Relaxed structures: I213 Hg3S2Cl2(100) on P42/mnm TiO2(100)

1 cell of Hg3S2Cl2(100) on 6 of TiO2(100), with [010] along [001]; the film is strained by +2.2% and −1.1% in the plane and −0.9% along its normal. The learned potential PET-MAD placed the film on the substrate, for up to three pairs of terminations. DFT then relaxed up to 6 Å on each side of the interface, with the rest of the substrate held and the rest of the film rigid, and the same atoms of each slab alone.

The interface (20 Cl, 30 Hg, 96 O, 20 S and 48 Ti atoms), relaxed in r2SCAN+rVV10:
214
Lattice="8.8722 0 0 0 9.175 0 0 0 53.76" pbc="T T F"
O 2.956 1.715 7.09
O 5.913 1.715 7.09
O 8.87 1.715 7.09
O 2.956 6.302 7.09
O 5.913 6.302 7.09
O 8.87 6.302 7.09
Ti 1.475 2.211 8.065
Ti 4.433 2.211 8.065
Ti 7.39 2.211 8.065
Ti 1.475 6.798 8.065
Ti 4.433 6.798 8.065
Ti 7.39 6.798 8.065
O 0.003 3.413 8.847
O 2.96 3.413 8.847
O 5.918 3.413 8.847
O 0.003 8 8.847
O 2.96 8 8.847
O 5.918 8 8.847
O 1.48 1.005 9.433
O 4.437 1.005 9.433
O 7.394 1.005 9.433
O 1.48 5.592 9.433
O 4.437 5.592 9.433
O 7.394 5.592 9.433
Ti 2.948 4.555 10.307
Ti 5.905 4.555 10.307
Ti 8.863 4.555 10.307
Ti 2.948 9.142 10.307
Ti 5.905 9.142 10.307
Ti 8.863 9.142 10.307
O 1.478 3.74 11.201
O 4.436 3.74 11.201
O 7.393 3.74 11.201
O 1.478 8.327 11.201
O 4.436 8.327 11.201
O 7.393 8.327 11.201
O 0.001 1.45 11.715
O 2.958 1.45 11.715
O 5.915 1.45 11.715
O 0.001 6.037 11.715
O 2.958 6.037 11.715
O 5.915 6.037 11.715
Ti 1.479 2.294 12.62
Ti 4.436 2.294 12.62
Ti 7.394 2.294 12.62
Ti 1.479 6.881 12.62
Ti 4.436 6.881 12.62
Ti 7.394 6.881 12.62
O 0 3.192 13.518
O 2.957 3.192 13.518
O 5.915 3.192 13.518
O 0 7.779 13.518
O 2.957 7.779 13.518
O 5.915 7.779 13.518
O 1.479 0.898 14.016
O 4.436 0.898 14.016
O 7.394 0.898 14.016
O 1.479 5.485 14.016
O 4.436 5.485 14.016
O 7.394 5.485 14.016
Ti 0 0 14.914
Ti 2.957 0 14.914
Ti 5.915 0 14.914
Ti 0 4.588 14.914
Ti 2.957 4.588 14.914
Ti 5.915 4.588 14.914
O 1.479 3.689 15.812
O 4.436 3.689 15.812
O 7.394 3.689 15.812
O 1.479 8.277 15.812
O 4.436 8.277 15.812
O 7.394 8.277 15.812
O 0 1.396 16.31
O 2.957 1.396 16.31
O 5.915 1.396 16.31
O 0 5.983 16.31
O 2.957 5.983 16.31
O 5.915 5.983 16.31
Ti 1.479 2.294 17.208
Ti 4.436 2.294 17.208
Ti 7.394 2.294 17.208
Ti 1.479 6.881 17.208
Ti 4.436 6.881 17.208
Ti 7.394 6.881 17.208
O 0 3.192 18.106
O 2.957 3.192 18.106
O 5.915 3.192 18.106
O 0 7.779 18.106
O 2.957 7.779 18.106
O 5.915 7.779 18.106
O 1.479 0.898 18.603
O 4.436 0.898 18.603
O 7.394 0.898 18.603
O 1.479 5.485 18.603
O 4.436 5.485 18.603
O 7.394 5.485 18.603
Ti 0 0 19.501
Ti 2.957 0 19.501
Ti 5.915 0 19.501
Ti 0 4.588 19.501
Ti 2.957 4.588 19.501
Ti 5.915 4.588 19.501
O 1.479 3.715 20.385
O 4.438 3.722 20.393
O 7.393 3.73 20.392
O 1.477 8.306 20.394
O 4.439 8.305 20.392
O 7.394 8.315 20.4
O 2.964 1.417 20.918
O 5.922 1.438 20.933
O 8.862 1.426 20.927
O 2.962 6.002 20.923
O 5.923 6.017 20.94
O 8.86 6.019 20.935
Ti 1.471 2.247 21.766
Ti 4.463 2.295 21.798
Ti 1.471 6.849 21.787
Ti 4.45 6.829 21.825
Ti 7.384 2.298 21.871
Ti 7.389 6.874 21.861
O 0.011 3.324 22.642
O 2.947 3.295 22.611
O 2.964 7.882 22.625
O 5.917 3.316 22.688
O 0.003 7.905 22.682
O 5.904 7.91 22.682
O 1.474 1.092 23.27
O 4.429 1.107 23.266
O 7.402 1.11 23.299
O 1.494 5.685 23.253
O 4.439 5.663 23.292
O 7.385 5.691 23.3
Ti 2.961 4.457 24.004
Ti 0.026 4.552 24.018
Ti 2.955 9.069 23.995
Ti 0.052 9.121 24.076
Ti 5.856 9.155 24.056
Ti 5.896 4.507 24.183
O 4.393 3.779 24.928
O 1.49 3.864 24.934
O 1.511 8.446 24.937
O 7.444 3.873 24.994
O 4.412 8.5 24.962
O 7.377 8.5 24.998
Cl 5.536 5.944 26.385
Cl 0.34 6.13 26.432
Cl 0.505 1.371 26.616
Cl 5.719 1.444 26.694
Hg 8.714 3.745 27.129
Hg 6.953 8.01 27.057
Hg 3.267 1.331 28.147
S 2.947 3.715 28.428
Hg 5.341 4.102 28.537
S 3.303 8.108 28.46
Hg 0.949 7.938 28.868
S 7.593 3.811 29.327
S 7.482 8.166 29.378
Hg 7.497 1.411 29.451
Cl 1.153 1.264 30.869
Cl 5.05 1.457 30.871
Hg 2.698 3.652 30.872
Hg 3.639 8.187 30.895
Cl 5.157 5.835 30.989
Cl 1.108 6.012 31.009
Hg 7.577 5.943 32.639
S 7.774 3.55 32.942
S 7.367 8.332 32.941
Hg 5.379 3.17 33.107
Hg 0.887 8.713 33.112
S 2.99 3.533 33.297
S 3.278 8.36 33.298
Hg 3.139 5.946 33.596
Hg 8.07 3.656 35.348
Cl 5.462 5.821 35.265
Cl 0.81 6.065 35.266
Hg 7.067 8.228 35.347
Cl 0.781 1.234 35.422
Cl 5.488 1.469 35.416
Hg 3.141 1.355 37.084
S 2.931 3.745 37.387
S 3.338 8.138 37.388
Hg 5.323 4.125 37.557
Hg 0.943 7.757 37.553
S 7.714 3.772 37.744
S 7.426 8.12 37.743
Hg 7.575 1.359 38.042
Cl 1.026 1.234 39.711
Cl 5.246 1.478 39.712
Hg 2.631 3.641 39.793
Hg 3.634 8.243 39.793
Cl 5.217 5.822 39.867
Cl 1.052 6.056 39.862
Hg 7.577 5.943 41.53
S 7.774 3.55 41.833
S 7.367 8.332 41.833
Hg 5.379 3.17 41.998
Hg 0.887 8.713 42.003
S 2.99 3.533 42.189
S 3.278 8.36 42.19
Hg 3.136 5.946 42.494
Hg 8.129 3.753 44.218
Cl 5.49 5.801 44.186
Cl 0.768 6.085 44.181
Hg 7.008 8.125 44.217
Cl 0.692 1.243 44.372
Cl 5.564 1.456 44.371
Hg 3.131 1.351 46.428
Hg 5.254 3.939 46.413
Hg 1 7.932 46.421
S 2.941 3.693 46.522
S 3.314 8.181 46.541
Hg 7.564 1.355 46.562
S 7.672 3.745 46.634
S 7.455 8.138 46.636

The strained slab of I213 Hg3S2Cl2(100) alone (20 Cl, 30 Hg and 20 S atoms), relaxed in r2SCAN+rVV10:
70
Lattice="8.8722 0 0 0 9.175 0 0 0 33.6" pbc="T T F"
Cl 1.01 6.033 6.523
Cl 5.459 1.058 6.834
Cl 5.869 5.605 6.761
Cl 0.655 1.731 7.174
Hg 5.961 7.931 7.301
Hg 0.011 4.363 7.83
Hg 3 1.41 8.548
S 3.035 3.817 8.941
S 3.262 8.182 8.898
Hg 0.885 7.776 8.993
Hg 5.398 4.062 9.241
S 7.448 8.044 9.467
Hg 7.63 1.241 9.593
S 7.688 3.644 9.771
Cl 1.149 1.238 11.261
Cl 5.168 1.471 11.275
Hg 2.652 3.667 11.348
Hg 3.6 8.289 11.326
Cl 5.188 5.897 11.429
Cl 1.083 6.051 11.391
Hg 7.585 5.954 13.079
S 7.782 3.562 13.383
S 7.375 8.344 13.382
Hg 5.387 3.181 13.547
Hg 0.895 8.725 13.552
S 2.998 3.544 13.738
S 3.285 8.371 13.739
Hg 3.146 5.958 14.037
Cl 5.47 5.833 15.706
Cl 0.818 6.077 15.707
Hg 8.078 3.667 15.788
Hg 7.075 8.24 15.788
Cl 0.789 1.246 15.862
Cl 5.496 1.481 15.857
Hg 3.148 1.367 17.525
S 2.939 3.756 17.828
S 3.346 8.149 17.828
Hg 5.331 4.137 17.998
Hg 0.951 7.769 17.993
S 7.721 3.784 18.185
S 7.434 8.132 18.184
Hg 7.582 1.37 18.483
Cl 1.034 1.246 20.152
Cl 5.254 1.49 20.153
Hg 2.639 3.652 20.233
Hg 3.642 8.255 20.234
Cl 5.225 5.833 20.308
Cl 1.06 6.068 20.303
Hg 7.585 5.954 21.971
S 7.782 3.562 22.274
S 7.375 8.344 22.273
Hg 5.387 3.181 22.439
Hg 0.895 8.725 22.444
S 2.998 3.544 22.629
S 3.285 8.371 22.63
Hg 3.144 5.958 22.934
Cl 5.498 5.813 24.627
Cl 0.776 6.097 24.622
Hg 8.136 3.764 24.658
Hg 7.016 8.136 24.658
Cl 0.7 1.255 24.813
Cl 5.572 1.468 24.811
Hg 3.138 1.362 26.868
Hg 5.261 3.95 26.854
Hg 1.008 7.944 26.861
Hg 7.571 1.366 27.003
S 2.949 3.705 26.963
S 3.322 8.193 26.981
S 7.679 3.756 27.075
S 7.463 8.149 27.077

The interface (20 Cl, 30 Hg, 96 O, 20 S and 48 Ti atoms), relaxed in r2SCAN+rVV10:
214
Lattice="8.8722 0 0 0 9.175 0 0 0 53.76" pbc="T T F"
O 2.956 1.715 6.574
O 5.913 1.715 6.574
O 8.87 1.715 6.574
O 2.956 6.302 6.574
O 5.913 6.302 6.574
O 8.87 6.302 6.574
Ti 1.475 2.211 7.549
Ti 4.433 2.211 7.549
Ti 7.39 2.211 7.549
Ti 1.475 6.798 7.549
Ti 4.433 6.798 7.549
Ti 7.39 6.798 7.549
O 0.003 3.413 8.331
O 2.96 3.413 8.331
O 5.918 3.413 8.331
O 0.003 8 8.331
O 2.96 8 8.331
O 5.918 8 8.331
O 1.48 1.005 8.918
O 4.437 1.005 8.918
O 7.394 1.005 8.918
O 1.48 5.592 8.918
O 4.437 5.592 8.918
O 7.394 5.592 8.918
Ti 2.948 4.555 9.791
Ti 5.905 4.555 9.791
Ti 8.863 4.555 9.791
Ti 2.948 9.142 9.791
Ti 5.905 9.142 9.791
Ti 8.863 9.142 9.791
O 1.478 3.74 10.686
O 4.436 3.74 10.686
O 7.393 3.74 10.686
O 1.478 8.327 10.686
O 4.436 8.327 10.686
O 7.393 8.327 10.686
O 0.001 1.45 11.2
O 2.958 1.45 11.2
O 5.915 1.45 11.2
O 0.001 6.037 11.2
O 2.958 6.037 11.2
O 5.915 6.037 11.2
Ti 1.479 2.294 12.105
Ti 4.436 2.294 12.105
Ti 7.394 2.294 12.105
Ti 1.479 6.881 12.105
Ti 4.436 6.881 12.105
Ti 7.394 6.881 12.105
O 0 3.192 13.002
O 2.957 3.192 13.002
O 5.915 3.192 13.002
O 0 7.779 13.002
O 2.957 7.779 13.002
O 5.915 7.779 13.002
O 1.479 0.898 13.5
O 4.436 0.898 13.5
O 7.394 0.898 13.5
O 1.479 5.485 13.5
O 4.436 5.485 13.5
O 7.394 5.485 13.5
Ti 0 0 14.398
Ti 2.957 0 14.398
Ti 5.915 0 14.398
Ti 0 4.588 14.398
Ti 2.957 4.588 14.398
Ti 5.915 4.588 14.398
O 1.479 3.689 15.296
O 4.436 3.689 15.296
O 7.394 3.689 15.296
O 1.479 8.277 15.296
O 4.436 8.277 15.296
O 7.394 8.277 15.296
O 0 1.396 15.794
O 2.957 1.396 15.794
O 5.915 1.396 15.794
O 0 5.983 15.794
O 2.957 5.983 15.794
O 5.915 5.983 15.794
Ti 1.479 2.294 16.692
Ti 4.436 2.294 16.692
Ti 7.394 2.294 16.692
Ti 1.479 6.881 16.692
Ti 4.436 6.881 16.692
Ti 7.394 6.881 16.692
O 0 3.192 17.59
O 2.957 3.192 17.59
O 5.915 3.192 17.59
O 0 7.779 17.59
O 2.957 7.779 17.59
O 5.915 7.779 17.59
O 1.479 0.898 18.088
O 4.436 0.898 18.088
O 7.394 0.898 18.088
O 1.479 5.485 18.088
O 4.436 5.485 18.088
O 7.394 5.485 18.088
Ti 0 0 18.986
Ti 2.957 0 18.986
Ti 5.915 0 18.986
Ti 0 4.588 18.986
Ti 2.957 4.588 18.986
Ti 5.915 4.588 18.986
O 1.482 3.726 19.877
O 4.433 3.728 19.879
O 7.394 3.715 19.866
O 1.484 8.31 19.889
O 4.43 8.307 19.885
O 7.395 8.306 19.876
O 0.021 1.409 20.402
O 2.959 1.431 20.427
O 5.893 1.41 20.402
O 0.021 6.016 20.417
O 2.953 6.028 20.435
O 5.9 6.011 20.414
Ti 7.391 2.21 21.22
Ti 1.516 2.287 21.344
Ti 4.399 2.301 21.346
Ti 7.397 6.842 21.252
Ti 1.495 6.891 21.329
Ti 4.418 6.873 21.319
O 5.931 3.307 22.093
O 8.861 3.301 22.092
O 5.922 7.89 22.129
O 2.953 3.321 22.178
O 2.957 7.911 22.207
O 8.867 7.899 22.151
O 7.393 1.115 22.738
O 7.4 5.706 22.729
O 1.476 1.112 22.798
O 4.438 1.114 22.79
O 1.48 5.701 22.796
O 4.436 5.697 22.786
Ti 0.006 4.499 23.433
Ti 5.909 4.505 23.444
Ti 5.918 9.092 23.49
Ti 8.864 9.106 23.523
Ti 2.956 4.577 23.701
Ti 2.963 9.115 23.657
O 4.5 3.843 24.421
O 7.394 3.961 24.427
O 1.415 3.875 24.452
O 1.44 8.518 24.527
O 4.477 8.516 24.493
O 7.386 8.576 24.485
S 3.177 5.954 26.056
S 3.097 1.302 26.619
Hg 0.956 6.545 26.567
S 7.413 6.351 26.736
Hg 5.431 1.265 26.839
S 7.848 1.534 26.752
Hg 3.046 3.672 26.872
Hg 7.617 3.933 26.904
Cl 5.493 3.782 28.925
Cl 0.949 4.023 28.955
Cl 0.963 8.259 29.037
Hg 8.253 1.458 29.127
Hg 7.218 6.354 29.13
Cl 5.602 8.667 29.196
Hg 3.247 8.497 30.82
S 3.067 1.719 31.135
S 3.473 6.1 31.134
Hg 5.466 2.085 31.297
Hg 1.086 5.717 31.292
S 7.857 1.732 31.483
S 7.569 6.08 31.482
Hg 7.718 8.493 31.781
Hg 2.774 1.6 33.532
Hg 3.777 6.203 33.533
Cl 1.169 8.368 33.45
Cl 5.389 8.612 33.451
Cl 5.36 3.781 33.607
Cl 1.195 4.016 33.601
Hg 7.72 3.902 35.269
S 7.917 1.51 35.573
S 7.511 6.292 35.572
Hg 5.522 1.129 35.738
Hg 1.03 6.672 35.742
S 3.133 1.492 35.928
S 3.421 6.319 35.929
Hg 3.282 3.906 36.227
Cl 5.605 3.781 37.896
Cl 0.953 4.025 37.897
Hg 8.213 1.615 37.978
Hg 7.21 6.188 37.978
Cl 5.631 8.603 38.047
Cl 0.924 8.369 38.052
Hg 3.284 8.49 39.715
S 3.074 1.704 40.018
S 3.481 6.097 40.018
Hg 5.466 2.085 40.188
Hg 1.086 5.717 40.183
S 7.857 1.732 40.375
S 7.569 6.08 40.374
Hg 7.718 8.493 40.673
Cl 1.169 8.368 42.342
Cl 5.389 8.612 42.343
Hg 2.796 1.584 42.426
Hg 3.763 6.221 42.423
Cl 5.244 3.779 42.486
Cl 1.296 4.008 42.476
Hg 7.706 3.862 44.065
S 7.554 6.246 44.091
S 7.876 1.489 44.171
Hg 0.971 6.632 44.638
Hg 5.579 1.139 44.694
S 3.184 1.496 44.838
S 3.365 6.318 44.831
Hg 3.304 3.907 45.155
Hg 6.228 6.607 46.18
Hg 0.39 1.257 46.3
Cl 0.924 3.593 46.842
Cl 5.659 4.223 46.765
Cl 0.748 8.19 47.064
Cl 5.649 8.732 47.113

The strained slab of I213 Hg3S2Cl2(100) alone (20 Cl, 30 Hg and 20 S atoms), relaxed in r2SCAN+rVV10:
70
Lattice="8.8722 0 0 0 9.175 0 0 0 33.6" pbc="T T F"
S 7.832 1.555 6.587
S 7.611 6.328 6.586
S 3.103 1.594 6.731
Hg 7.721 3.942 6.652
S 3.467 6.293 6.741
Hg 5.418 1.383 6.803
Hg 3.285 3.943 6.843
Hg 1.153 6.502 6.808
Cl 5.709 3.855 8.871
Cl 0.86 4.029 8.873
Hg 8.256 1.546 9.007
Hg 7.181 6.34 9.006
Cl 0.909 8.4 9.054
Cl 5.659 8.661 9.051
Hg 3.285 8.527 10.724
S 3.085 1.749 11.03
S 3.482 6.131 11.031
Hg 5.472 2.126 11.2
Hg 1.092 5.757 11.195
S 7.863 1.772 11.386
S 7.576 6.12 11.385
Hg 7.724 8.534 11.684
Hg 2.78 1.641 13.435
Hg 3.783 6.243 13.436
Cl 1.175 8.409 13.353
Cl 5.395 8.653 13.354
Cl 5.367 3.822 13.509
Cl 1.201 4.056 13.504
Hg 7.726 3.943 15.172
S 7.923 1.55 15.476
S 7.517 6.332 15.475
Hg 5.528 1.17 15.641
Hg 1.036 6.713 15.645
S 3.14 1.533 15.831
S 3.427 6.36 15.832
Hg 3.288 3.946 16.13
Cl 5.611 3.821 17.799
Cl 0.959 4.065 17.8
Hg 8.219 1.656 17.881
Hg 7.216 6.229 17.881
Cl 0.93 8.409 17.955
Cl 5.637 8.644 17.95
Hg 3.29 8.53 19.618
S 3.081 1.745 19.921
S 3.487 6.138 19.921
Hg 5.472 2.126 20.091
Hg 1.092 5.757 20.086
S 7.863 1.772 20.278
S 7.576 6.12 20.277
Hg 7.724 8.534 20.576
Cl 1.175 8.409 22.245
Cl 5.395 8.653 22.246
Hg 2.802 1.625 22.329
Hg 3.77 6.262 22.326
Cl 5.25 3.819 22.389
Cl 1.302 4.049 22.379
Hg 7.712 3.903 23.968
S 7.56 6.287 23.994
S 7.883 1.53 24.074
Hg 0.978 6.673 24.541
Hg 5.585 1.179 24.596
S 3.191 1.536 24.741
S 3.371 6.359 24.734
Hg 3.311 3.948 25.058
Hg 6.235 6.648 26.083
Hg 0.396 1.298 26.203
Cl 0.931 3.634 26.745
Cl 5.666 4.264 26.668
Cl 0.754 8.23 26.967
Cl 5.655 8.773 27.016
